Relaxed structures from a DFT study of interstitial H in amorphous InGaZnO4 of low density (5.53 g/cm³)

They can include metastable forms and reference structures, such as a clean host or a free molecule. Learned potentials proposed many of the starting structures, and made any amorphous part.

A periodic cell (Ga24HIn24O96Zn24, charge +1), relaxed in HSE06:
169
Lattice="13.157 0 0 0 13.157 0 0 0 13.157" pbc="T T T"
O 0.254 9.622 0.007
O 10.448 9.813 0.1
O 7.922 12.297 0.056
Zn 3.565 12.936 0.297
O 8.795 4.857 0.377
In 4.848 8.443 0.417
Zn 0.411 13.092 0.38
O 3.365 1.667 0.632
Zn 4.977 2.888 0.594
O 2.563 4.808 0.595
O 6.45 1.696 0.653
Ga 9.469 13.133 0.688
In 2.193 10.196 0.768
In 7.938 3.065 0.853
O 10.764 6.889 0.894
In 6.187 11.544 0.882
Zn 9.419 8.349 0.99
In 6.899 6.18 1.134
Ga 11.992 10.226 1.067
O 4.158 11.555 1.535
O 12.454 11.946 1.511
O 0.699 6.402 1.599
O 3.188 8.559 1.557
O 5.925 4.369 1.662
In 10.524 4.802 1.667
Ga 0.073 2.461 1.788
O 11.547 2.962 2.031
O 5.865 7.774 2.218
O 0.984 0.908 2.317
Ga 1.955 5.297 2.33
Zn 12.258 7.193 2.316
O 9.914 0.269 2.369
Zn 2.68 1.975 2.436
O 11.806 9.112 2.561
O 1.378 3.518 2.699
O 8.916 3.507 2.75
O 8.186 6.298 2.712
O 1.494 10.698 2.659
O 8.879 9.095 2.806
H 7.748 10.637 2.818
O 6.911 11.146 2.802
Zn 10.223 2.05 3.077
O 4.274 2.785 3.231
Ga 4.911 4.519 3.22
O 3.556 5.779 3.156
O 11.508 5.604 3.336
In 0.319 12.33 3.347
In 4.034 7.987 3.377
Zn 3.667 11.862 3.41
In 7.42 7.963 3.77
Ga 10.445 9.386 3.787
O 5.015 0.044 4.012
In 8.142 4.917 4.221
O 2.068 7.981 4.194
Ga 1.881 9.831 4.24
Zn 10.014 12.725 4.171
O 3.728 10.08 4.304
Ga 6.615 12.307 4.258
O 2.151 12.538 4.484
O 8.079 0.108 4.583
Ga 4.653 1.724 4.71
O 5.962 4.956 4.682
O 10.081 10.903 4.722
Zn 1.522 3.276 4.842
Ga 12.321 4.816 4.776
O 1.056 5.215 4.829
O 12.116 12.942 4.82
O 5.61 8.181 4.891
O 10.272 1.598 4.969
O 12.763 2.997 5.195
O 11.002 8.374 5.23
O 8.23 6.787 5.349
O 0.491 10.358 5.268
O 2.884 2.001 5.395
Ga 1.871 6.744 5.532
In 8.323 1.777 5.712
Zn 5.036 9.923 5.734
O 6.452 11.18 5.661
O 6.034 2.167 5.769
Zn 5.392 6.519 5.797
Ga 11.941 1.435 5.866
O 8.315 3.813 5.931
Ga 2.188 0.377 5.983
Zn 12.711 8.856 5.955
O 11.523 5.59 6.224
O 3.502 6.418 6.314
Zn 12.9 11.817 6.308
In 9.959 6.997 6.437
Zn 10.1 10.44 6.55
O 0.655 7.505 6.661
O 0.523 0.43 6.809
In 6.429 3.906 6.822
Zn 7.174 12.188 7.086
O 8.149 0.802 7.534
O 11.9 10.599 7.52
O 11.205 1.426 7.637
O 5.937 5.825 7.596
O 4.473 10.258 7.604
O 3.029 13.12 7.589
In 12.961 5.914 7.748
O 9.684 8.802 7.661
O 8.739 11.274 7.789
O 6.915 8.531 8.068
O 8.968 6.012 8.15
In 3.579 6.04 8.336
Ga 4.276 11.973 8.294
Zn 9.691 13.149 8.329
O 5.888 12.833 8.397
Ga 7.314 6.726 8.484
O 6.617 3.005 8.638
O 1.585 5.569 8.576
Ga 8.348 9.678 8.613
O 0.648 2.615 8.72
O 11.577 7.133 8.685
Ga 11.96 2.661 8.799
O 11.647 4.47 8.796
Zn 11.325 8.989 8.772
Ga 5.241 9.084 8.776
In 1.472 0.756 8.885
Ga 6.897 1.187 8.986
Ga 10.451 5.777 9.227
Zn 12.227 11.559 9.237
O 3.843 4.294 9.346
O 3.984 7.852 9.372
Zn 1.836 3.938 9.559
O 0.655 12.315 9.809
O 10.575 12.385 9.835
O 3.667 11.766 10.05
O 6.027 9.85 10.205
O 8.21 0.73 10.3
O 7.141 6.857 10.305
In 5.482 3.557 10.351
O 8.824 9.664 10.411
O 1.447 9.315 10.524
O 11.808 9.861 10.464
O 2.576 1.448 10.6
O 5.693 1.464 10.554
O 11.471 2.296 10.56
Zn 4.147 0.393 10.742
Zn 1.882 11.29 10.837
Ga 2.907 8.258 10.862
O 10.046 5.976 10.998
In 10.12 0.928 11.132
O 1.065 4.089 11.399
In 7.286 8.69 11.428
Zn 4.896 10.824 11.389
Ga 13.074 8.957 11.476
In 10.187 10.865 11.453
In 8.123 5.569 11.633
O 7.029 3.894 11.672
O 2.643 6.652 11.723
O 12.731 7.172 11.724
Zn 12.463 3.221 11.885
In 7.029 0.738 12.055
O 4.211 3.742 12.095
O 3.606 9.462 12.118
In 2.285 2.649 12.276
O 5.199 12.553 12.316
Ga 11.217 6.337 12.357
O 10.654 12.598 12.518
Ga 3.844 5.491 12.578
In 0.89 5.802 12.704
O 1.925 12.017 12.78
O 9.103 1.623 12.931
O 5.304 6.536 12.858
O 8.047 7.449 12.933
O 6.272 9.78 12.948
O 11.996 4.766 12.974
O 0.345 1.95 13.128

A periodic cell (Ga24HIn24O96Zn24, charge +1), relaxed in r2SCAN:
169
Lattice="13.157 0 0 0 13.157 0 0 0 13.157" pbc="T T T"
O 0.256 9.698 0.044
O 10.546 9.607 0.063
Zn 3.563 12.973 0.268
In 6.951 11.969 0.407
O 6.768 1.574 0.514
O 8.561 4.538 0.478
O 2.602 4.766 0.543
In 5.064 8.595 0.508
O 3.53 1.711 0.661
Zn 5.22 2.786 0.655
In 2.184 10.272 0.806
O 10.725 6.797 0.889
Ga 10.451 12.678 0.909
Zn 9.379 8.262 1.024
In 6.899 5.989 1.212
Ga 11.991 9.995 1.19
In 8.547 2.268 1.376
O 0.7 6.4 1.542
O 3.292 8.682 1.546
Ga 0.079 2.363 1.627
In 10.411 4.764 1.613
O 5.734 4.324 1.747
O 3.716 11.669 1.715
O 11.539 2.886 1.89
H 4.723 11.531 1.856
O 11.653 11.668 1.946
O 9.788 0.633 2.19
Ga 1.921 5.247 2.256
Zn 12.232 7.046 2.35
O 5.862 7.694 2.27
O 6.215 11.604 2.252
O 0.938 0.909 2.392
Zn 2.644 1.938 2.394
O 1.298 3.499 2.619
O 1.137 10.645 2.611
O 8.252 6.298 2.727
O 11.79 8.912 2.668
O 8.887 9.076 2.756
O 9.105 3.465 3.005
O 3.426 5.8 3.198
Ga 4.777 4.53 3.305
O 11.453 5.5 3.316
In 0.118 12.366 3.29
O 4.052 2.841 3.378
In 3.95 7.994 3.389
Zn 10.696 2.261 3.464
Zn 3.383 11.954 3.638
In 7.396 8.034 3.747
Ga 10.375 9.455 3.783
Ga 6.387 12.399 3.888
Zn 9.76 12.798 4.047
O 4.716 0.088 4.138
O 7.831 0.314 4.093
O 1.912 7.942 4.092
Ga 1.665 9.796 4.198
In 8.145 4.985 4.275
O 3.514 10.092 4.318
O 1.831 12.439 4.645
Zn 1.319 3.165 4.707
O 5.891 5.043 4.706
O 9.982 11.001 4.709
Ga 4.4 1.75 4.83
Ga 12.201 4.796 4.826
O 0.932 5.107 4.911
O 5.54 8.287 4.87
O 12.038 12.941 4.855
O 10.125 1.426 5.057
O 12.498 2.892 5.064
O 10.825 8.399 5.234
O 0.296 10.236 5.296
O 6.429 11.247 5.334
Ga 1.813 6.677 5.432
O 8.087 6.848 5.399
In 8.087 1.782 5.521
O 2.631 1.965 5.496
Zn 4.97 10.042 5.637
O 5.891 2.223 5.702
Zn 5.403 6.66 5.833
Zn 12.592 8.642 5.786
O 8.236 3.805 5.926
Ga 11.817 1.317 6.001
Ga 1.944 0.35 6.096
O 11.398 5.605 6.247
O 3.455 6.46 6.237
Zn 12.769 11.734 6.292
In 9.832 7.065 6.513
O 0.61 7.448 6.583
Zn 10.005 10.568 6.575
In 6.297 3.997 6.707
Zn 7.066 12.151 6.874
O 0.315 0.369 6.985
O 8.035 0.733 7.303
O 4.5 10.322 7.541
O 5.829 5.884 7.626
O 11.071 1.453 7.737
O 9.617 8.902 7.651
O 11.755 10.778 7.669
O 2.864 13.082 7.668
In 12.883 5.951 7.753
O 8.574 11.325 7.815
O 6.881 8.504 8.051
O 8.888 6.009 8.182
In 3.477 6.16 8.284
Ga 4.225 12.007 8.288
O 5.832 12.85 8.258
Zn 9.504 0.069 8.436
O 6.427 2.972 8.445
O 0.66 2.672 8.629
Ga 7.229 6.711 8.555
O 11.456 7.19 8.637
Ga 8.258 9.713 8.647
O 1.483 5.78 8.71
Ga 5.239 9.143 8.742
Ga 6.856 1.196 8.788
Ga 11.954 2.679 8.805
Zn 11.248 9.077 8.782
O 11.623 4.494 8.872
In 1.459 0.821 9.043
O 3.683 4.32 9.18
Ga 10.384 5.802 9.248
O 3.978 7.926 9.361
Zn 12.197 11.665 9.361
Zn 1.738 4.046 9.499
O 8.418 1.038 9.975
O 10.434 12.296 9.966
In 5.304 3.571 10.121
O 6.112 9.894 10.146
O 3.714 11.778 10.066
O 0.524 12.52 10.238
O 7.101 6.803 10.375
O 8.874 9.553 10.4
O 5.785 1.5 10.477
O 11.828 9.913 10.48
O 11.743 2.13 10.551
O 1.504 9.349 10.6
O 2.709 1.427 10.682
Zn 1.976 11.266 10.824
Zn 4.326 0.362 10.861
Ga 2.987 8.284 10.925
O 10.032 5.987 11.033
O 7.103 3.907 11.131
In 10.318 0.825 11.197
O 1.133 4.121 11.357
In 7.314 8.628 11.432
Zn 5.013 10.823 11.416
Ga 13.078 9.021 11.5
In 10.127 10.802 11.548
In 7.491 1.941 11.67
O 2.724 6.654 11.729
O 12.754 7.226 11.718
Zn 12.525 3.264 11.832
In 8.14 5.519 11.752
O 4.396 3.786 12.079
O 3.756 9.466 12.14
Zn 0.313 -0.001 12.33
In 2.442 2.764 12.3
Ga 11.258 6.357 12.341
O 5.215 12.492 12.411
O 11.54 12.804 12.55
O 9.362 1.935 12.627
Ga 3.947 5.524 12.626
In 0.936 5.829 12.637
O 1.941 12.047 12.697
O 12.036 4.768 12.916
O 5.373 6.594 12.925
O 6.501 9.93 12.904
O 0.488 1.957 12.99
O 8.042 7.359 12.991
O 8.966 12.07 12.979

A periodic cell (Ga24HIn24O96Zn24, charge +1), relaxed in HSE06:
169
Lattice="13.157 0 0 0 13.157 0 0 0 13.157" pbc="T T T"
O 10.556 9.619 0.058
O 0.261 9.729 0.056
Zn 3.594 12.972 0.28
In 6.959 11.879 0.412
O 6.777 1.636 0.495
O 8.518 4.525 0.479
O 2.615 4.775 0.527
In 5.053 8.568 0.51
O 3.52 1.715 0.663
Zn 5.219 2.797 0.662
In 2.178 10.288 0.832
O 10.719 6.741 0.874
Ga 10.445 12.683 0.902
Zn 9.405 8.261 0.98
In 6.882 5.976 1.196
Ga 11.993 10.013 1.194
In 8.562 2.279 1.341
O 0.731 6.442 1.503
Ga 13.153 2.464 1.613
O 3.32 8.73 1.577
O 3.715 11.681 1.731
O 5.703 4.347 1.755
In 10.174 4.899 1.819
O 11.462 3.017 1.896
H 4.71 11.533 1.866
O 11.655 11.685 1.939
O 9.789 0.653 2.173
Ga 1.924 5.278 2.216
Zn 12.256 7.031 2.311
O 5.876 7.654 2.263
O 6.222 11.61 2.257
O 0.833 0.996 2.404
Zn 2.572 1.988 2.357
O 1.258 3.558 2.61
O 11.774 8.904 2.646
O 1.133 10.677 2.627
O 8.284 6.205 2.712
O 8.893 9.016 2.748
O 8.999 3.441 3.037
O 3.409 5.823 3.192
Ga 4.738 4.54 3.299
In 0.116 12.412 3.282
Zn 10.65 2.273 3.435
O 3.999 2.86 3.373
O 11.437 5.559 3.372
In 3.943 8.001 3.399
In 7.397 8.001 3.715
Zn 3.392 11.965 3.66
Ga 10.372 9.444 3.77
Ga 6.387 12.407 3.891
Zn 9.751 12.8 4.049
O 4.724 0.106 4.132
O 7.831 0.312 4.114
O 1.922 7.96 4.117
Ga 1.668 9.814 4.204
In 8.033 4.954 4.308
O 3.509 10.106 4.335
O 1.826 12.49 4.623
Zn 1.307 3.198 4.722
O 5.852 5.036 4.708
O 9.974 10.991 4.686
Ga 4.381 1.765 4.808
O 5.545 8.276 4.842
Ga 12.194 4.824 4.861
O 12.036 12.95 4.856
O 10.114 1.44 5.041
O 0.916 5.129 4.975
O 12.486 2.924 5.089
O 10.819 8.433 5.253
O 0.321 10.252 5.316
O 6.415 11.26 5.335
O 8.085 6.842 5.359
In 8.078 1.776 5.532
O 2.625 1.982 5.502
Ga 1.806 6.702 5.462
Zn 4.979 10.033 5.635
O 5.868 2.239 5.683
Zn 5.393 6.661 5.833
Zn 12.592 8.678 5.811
Ga 11.802 1.331 5.976
O 8.191 3.792 5.951
Ga 1.945 0.368 6.098
O 11.393 5.651 6.274
O 3.454 6.491 6.255
Zn 12.783 11.748 6.299
In 9.815 7.062 6.479
O 0.602 7.474 6.606
Zn 10.026 10.53 6.558
In 6.26 3.97 6.734
Zn 7.072 12.128 6.887
O 0.328 0.36 6.987
O 8.028 0.718 7.3
O 4.521 10.306 7.549
O 5.864 5.877 7.61
O 11.08 1.449 7.714
O 9.646 8.864 7.665
O 11.766 10.762 7.668
O 2.871 13.07 7.663
In 12.886 5.978 7.768
O 8.591 11.291 7.797
O 6.899 8.496 8.078
O 8.923 6.03 8.176
In 3.481 6.165 8.287
Ga 4.226 11.99 8.285
O 5.835 12.828 8.275
Zn 9.504 0.07 8.437
O 6.414 2.938 8.449
O 0.678 2.627 8.627
O 1.505 5.728 8.644
Ga 7.254 6.697 8.553
Ga 8.294 9.69 8.642
O 11.518 7.179 8.749
Ga 6.86 1.173 8.794
Ga 11.973 2.67 8.774
O 11.636 4.48 8.83
Ga 5.249 9.129 8.752
Zn 11.282 9.061 8.791
In 1.476 0.791 9.047
O 3.742 4.326 9.144
Ga 10.411 5.788 9.25
Zn 1.792 4.005 9.441
O 3.969 7.924 9.355
Zn 12.192 11.652 9.374
O 8.421 1.03 9.971
O 10.431 12.296 9.981
In 5.321 3.555 10.124
O 3.715 11.76 10.063
O 6.085 9.844 10.185
O 0.528 12.516 10.234
O 7.135 6.783 10.371
O 8.851 9.564 10.413
O 5.796 1.49 10.483
O 11.741 2.134 10.517
O 11.825 9.921 10.499
O 1.5 9.351 10.619
O 2.725 1.391 10.683
Zn 4.352 0.335 10.849
Zn 1.971 11.272 10.839
Ga 2.982 8.289 10.922
O 10.059 5.902 11.044
O 7.124 3.899 11.108
In 10.338 0.837 11.184
O 1.237 4.093 11.303
In 7.312 8.598 11.429
Zn 4.99 10.8 11.424
Ga 13.072 9.028 11.523
In 10.118 10.799 11.545
In 7.496 1.939 11.66
In 8.162 5.496 11.744
O 2.736 6.649 11.705
Zn 12.608 3.256 11.751
O 12.753 7.249 11.754
O 4.407 3.783 12.065
O 3.748 9.445 12.158
In 2.464 2.738 12.283
Ga 11.298 6.281 12.343
Zn 0.316 0.013 12.368
O 5.239 12.461 12.423
O 9.353 1.901 12.607
Ga 3.949 5.514 12.6
In 0.961 5.815 12.589
O 11.534 12.831 12.554
O 1.95 12.052 12.716
O 12.213 4.773 12.819
O 5.364 6.592 12.919
O 6.511 9.869 12.926
O 0.489 1.985 13.005
O 8.046 7.328 12.981
O 8.962 12.033 13.001

A periodic cell (Ga24HIn24O96Zn24, charge +1), relaxed in r2SCAN:
169
Lattice="13.157 0 0 0 13.157 0 0 0 13.157" pbc="T T T"
O 10.595 9.617 0.107
O 0.304 9.708 0.08
In 6.966 12.03 0.349
Zn 3.591 12.93 0.366
O 6.812 1.522 0.543
O 8.515 4.515 0.521
O 2.63 4.754 0.559
In 5.077 8.596 0.555
O 3.546 1.69 0.698
Zn 5.248 2.744 0.706
O 10.736 6.759 0.919
In 2.233 10.29 0.868
Ga 10.48 12.66 0.945
Zn 9.425 8.278 1.025
Ga 12.055 9.988 1.242
In 6.898 5.972 1.254
In 8.608 2.248 1.399
O 0.737 6.428 1.535
Ga 0.001 2.451 1.638
O 3.299 8.624 1.576
O 3.757 11.585 1.708
O 5.737 4.3 1.79
In 10.193 4.896 1.842
O 11.461 2.997 1.925
O 11.666 11.654 1.987
H 5.244 11.566 2.055
O 9.83 0.628 2.223
Ga 1.935 5.266 2.25
O 5.905 7.664 2.309
O 6.245 11.682 2.281
O 0.845 0.982 2.433
Zn 2.579 1.956 2.388
Zn 12.278 7.026 2.36
O 1.267 3.542 2.638
O 1.096 10.616 2.645
O 11.798 8.886 2.697
O 8.323 6.212 2.761
O 8.907 9.039 2.781
O 9.029 3.426 3.099
O 3.426 5.793 3.229
Ga 4.755 4.508 3.331
In 0.126 12.384 3.302
O 4.016 2.824 3.385
O 11.456 5.552 3.406
In 3.946 7.979 3.43
Zn 10.716 2.304 3.521
Zn 3.382 11.923 3.557
In 7.423 8.01 3.778
Ga 10.393 9.438 3.812
Ga 6.384 12.443 4.004
O 7.855 0.309 4.12
O 1.902 7.929 4.135
Zn 9.817 12.798 4.088
O 4.702 0.064 4.171
Ga 1.661 9.789 4.231
O 3.513 10.075 4.343
In 8.065 4.952 4.361
O 1.855 12.44 4.617
Zn 1.309 3.165 4.722
O 5.86 5.026 4.747
O 9.972 10.98 4.735
Ga 4.373 1.739 4.838
Ga 12.206 4.807 4.894
O 5.554 8.281 4.891
O 12.017 12.922 4.867
O 0.93 5.094 5.014
O 10.131 1.432 5.091
O 12.479 2.889 5.075
O 10.827 8.4 5.285
O 8.081 6.835 5.433
O 0.32 10.227 5.36
O 6.437 11.227 5.375
O 2.616 1.957 5.516
Ga 1.812 6.678 5.488
In 8.097 1.777 5.563
O 5.875 2.206 5.702
Zn 4.957 10.03 5.664
Zn 12.594 8.645 5.849
Zn 5.413 6.666 5.876
Ga 11.828 1.303 6.024
O 8.199 3.791 6.017
Ga 1.951 0.323 6.091
O 11.395 5.596 6.322
O 3.466 6.476 6.275
Zn 12.758 11.724 6.315
In 9.835 7.048 6.551
O 0.611 7.448 6.643
Zn 10.014 10.532 6.601
In 6.238 3.96 6.76
Zn 7.079 12.113 6.932
O 0.318 0.355 6.973
O 8.042 0.704 7.332
O 4.522 10.309 7.572
O 5.846 5.877 7.659
O 9.639 8.874 7.702
O 11.758 10.758 7.697
O 2.866 13.056 7.669
O 11.082 1.434 7.759
In 12.901 5.943 7.814
O 8.593 11.298 7.854
O 6.904 8.493 8.094
O 8.906 6.003 8.231
In 3.498 6.162 8.322
Ga 4.225 11.993 8.313
O 5.839 12.827 8.299
Zn 9.524 0.056 8.464
O 6.425 2.929 8.478
O 0.679 2.652 8.606
Ga 7.244 6.697 8.6
O 1.513 5.756 8.744
O 11.485 7.172 8.72
Ga 8.285 9.692 8.698
Ga 6.872 1.164 8.83
Ga 11.977 2.662 8.815
Ga 5.266 9.139 8.78
Zn 11.275 9.058 8.828
O 11.642 4.474 8.92
In 1.474 0.806 9.053
O 3.735 4.288 9.14
Ga 10.403 5.784 9.301
O 4.004 7.924 9.393
Zn 12.214 11.654 9.382
Zn 1.797 3.997 9.477
O 8.442 1.025 10.004
O 10.452 12.285 9.996
O 3.717 11.77 10.091
In 5.314 3.544 10.155
O 6.13 9.891 10.191
O 0.537 12.516 10.244
O 7.117 6.813 10.42
O 5.812 1.479 10.525
O 8.892 9.547 10.455
O 11.859 9.914 10.514
O 11.799 2.088 10.556
O 1.529 9.343 10.633
O 2.736 1.436 10.675
Zn 4.329 0.356 10.891
Zn 1.975 11.267 10.863
Ga 3.01 8.279 10.957
O 7.132 3.911 11.13
O 10.053 5.938 11.091
In 10.351 0.819 11.221
O 1.228 4.085 11.332
Zn 5.002 10.817 11.44
In 7.324 8.636 11.489
Ga 13.105 9.02 11.546
In 10.168 10.794 11.582
In 7.524 1.957 11.691
O 2.767 6.632 11.731
Zn 12.595 3.26 11.787
In 8.147 5.524 11.79
O 12.765 7.236 11.757
O 4.436 3.767 12.114
O 3.789 9.447 12.175
In 2.472 2.737 12.328
Zn 0.332 0.01 12.384
Ga 11.305 6.293 12.385
O 5.223 12.494 12.419
O 9.391 1.939 12.639
In 0.975 5.811 12.614
O 11.559 12.796 12.582
Ga 3.978 5.508 12.65
O 1.948 12.069 12.71
O 12.199 4.766 12.868
O 0.491 1.977 13.03
O 5.394 6.589 12.964
O 8.059 7.357 13.04
O 6.526 9.946 12.973
O 8.989 12.064 13.017

A periodic cell (Ga24HIn24O96Zn24, charge +1), relaxed in HSE06:
169
Lattice="13.157 0 0 0 13.157 0 0 0 13.157" pbc="T T T"
O 10.583 9.624 0.108
O 0.296 9.733 0.101
In 6.973 11.92 0.342
Zn 3.616 12.93 0.367
O 6.802 1.602 0.522
O 8.522 4.52 0.511
In 5.049 8.576 0.544
O 2.632 4.768 0.556
O 3.541 1.697 0.685
Zn 5.239 2.778 0.69
O 10.728 6.736 0.909
In 2.217 10.32 0.906
Ga 10.47 12.675 0.943
Zn 9.423 8.264 1.019
In 6.886 5.978 1.23
Ga 12.033 10.004 1.246
In 8.587 2.267 1.373
O 0.736 6.423 1.534
Ga 0.003 2.465 1.641
O 3.298 8.665 1.586
O 3.75 11.604 1.723
O 5.718 4.333 1.782
O 11.466 3.014 1.925
In 10.177 4.897 1.852
O 11.669 11.677 1.981
H 5.241 11.591 2.06
O 9.806 0.644 2.209
Ga 1.939 5.27 2.244
Zn 12.268 7.019 2.347
O 5.889 7.664 2.294
O 6.238 11.7 2.275
O 0.835 0.995 2.434
Zn 2.581 1.977 2.372
O 1.272 3.55 2.636
O 8.289 6.192 2.748
O 11.775 8.888 2.687
O 1.095 10.637 2.678
O 8.895 9.011 2.79
O 9.01 3.43 3.072
O 3.421 5.807 3.226
Ga 4.75 4.525 3.325
In 0.132 12.407 3.31
O 4.013 2.843 3.392
O 11.44 5.551 3.408
In 3.942 7.993 3.421
Zn 10.673 2.282 3.481
Zn 3.391 11.938 3.578
In 7.405 7.982 3.757
Ga 10.377 9.429 3.812
Ga 6.382 12.451 4.005
O 7.853 0.307 4.142
Zn 9.801 12.793 4.091
O 4.712 0.088 4.165
O 1.927 7.949 4.16
In 8.044 4.942 4.345
Ga 1.678 9.807 4.254
O 3.523 10.09 4.352
O 1.858 12.468 4.621
Zn 1.312 3.184 4.741
O 5.86 5.021 4.74
O 9.972 10.976 4.728
Ga 4.381 1.758 4.836
Ga 12.203 4.815 4.895
O 5.55 8.262 4.877
O 12.03 12.929 4.875
O 0.923 5.113 5.006
O 10.131 1.434 5.08
O 12.489 2.908 5.105
O 10.83 8.428 5.301
O 8.104 6.827 5.396
O 0.362 10.235 5.403
O 6.424 11.243 5.376
O 2.629 1.968 5.524
Ga 1.812 6.685 5.495
In 8.103 1.767 5.575
O 5.879 2.219 5.704
Zn 4.971 10.018 5.665
Zn 5.39 6.646 5.866
Zn 12.604 8.668 5.86
Ga 11.827 1.315 6.011
O 8.198 3.781 5.989
Ga 1.961 0.34 6.099
O 11.402 5.631 6.312
O 3.458 6.469 6.291
Zn 12.781 11.737 6.332
In 9.83 7.049 6.524
O 0.608 7.449 6.644
Zn 10.032 10.509 6.599
In 6.261 3.955 6.762
Zn 7.081 12.101 6.946
O 0.335 0.361 6.978
O 8.039 0.699 7.334
O 5.875 5.864 7.641
O 4.538 10.3 7.581
O 11.092 1.431 7.748
O 9.657 8.849 7.714
O 11.767 10.753 7.704
O 2.872 13.051 7.675
In 12.896 5.958 7.81
O 8.6 11.274 7.844
O 6.912 8.486 8.113
O 8.929 6.016 8.216
In 3.483 6.157 8.324
Ga 4.228 11.984 8.312
O 5.838 12.823 8.307
Zn 9.519 0.058 8.473
O 6.42 2.924 8.475
O 0.683 2.621 8.643
Ga 7.26 6.686 8.591
O 1.511 5.718 8.696
Ga 8.305 9.674 8.694
Ga 6.87 1.163 8.829
Ga 11.98 2.657 8.807
O 11.523 7.165 8.778
Zn 11.296 9.047 8.837
Ga 5.265 9.121 8.786
O 11.641 4.467 8.87
In 1.489 0.788 9.06
O 3.753 4.309 9.16
Ga 10.416 5.775 9.29
O 3.984 7.916 9.381
Zn 12.204 11.643 9.403
Zn 1.806 3.986 9.472
O 8.435 1.022 10.003
O 10.443 12.284 10.022
O 3.718 11.766 10.088
In 5.327 3.546 10.151
O 6.107 9.848 10.214
O 0.54 12.514 10.238
O 7.145 6.79 10.409
O 5.813 1.486 10.52
O 8.865 9.557 10.464
O 11.849 9.911 10.538
O 11.757 2.122 10.551
O 1.518 9.344 10.65
O 2.743 1.415 10.683
Zn 4.35 0.346 10.882
Zn 1.973 11.27 10.873
Ga 2.997 8.277 10.951
O 7.136 3.907 11.126
O 10.069 5.899 11.083
In 10.354 0.826 11.22
O 1.252 4.083 11.335
Zn 4.979 10.802 11.432
In 7.316 8.603 11.478
Ga 13.101 9.028 11.573
In 10.15 10.784 11.584
In 7.519 1.956 11.682
O 2.753 6.634 11.726
Zn 12.622 3.252 11.779
In 8.169 5.504 11.78
O 12.768 7.249 11.795
O 4.426 3.776 12.097
O 3.787 9.427 12.168
In 2.481 2.727 12.313
Zn 0.334 0.011 12.411
Ga 11.313 6.278 12.379
O 5.254 12.467 12.423
O 9.372 1.908 12.634
Ga 3.966 5.509 12.632
In 0.977 5.808 12.617
O 11.551 12.826 12.591
O 1.953 12.066 12.723
O 12.227 4.769 12.847
O 0.502 1.984 13.037
O 5.378 6.592 12.953
O 8.059 7.333 13.021
O 6.53 9.886 12.984
O 8.982 12.036 13.033
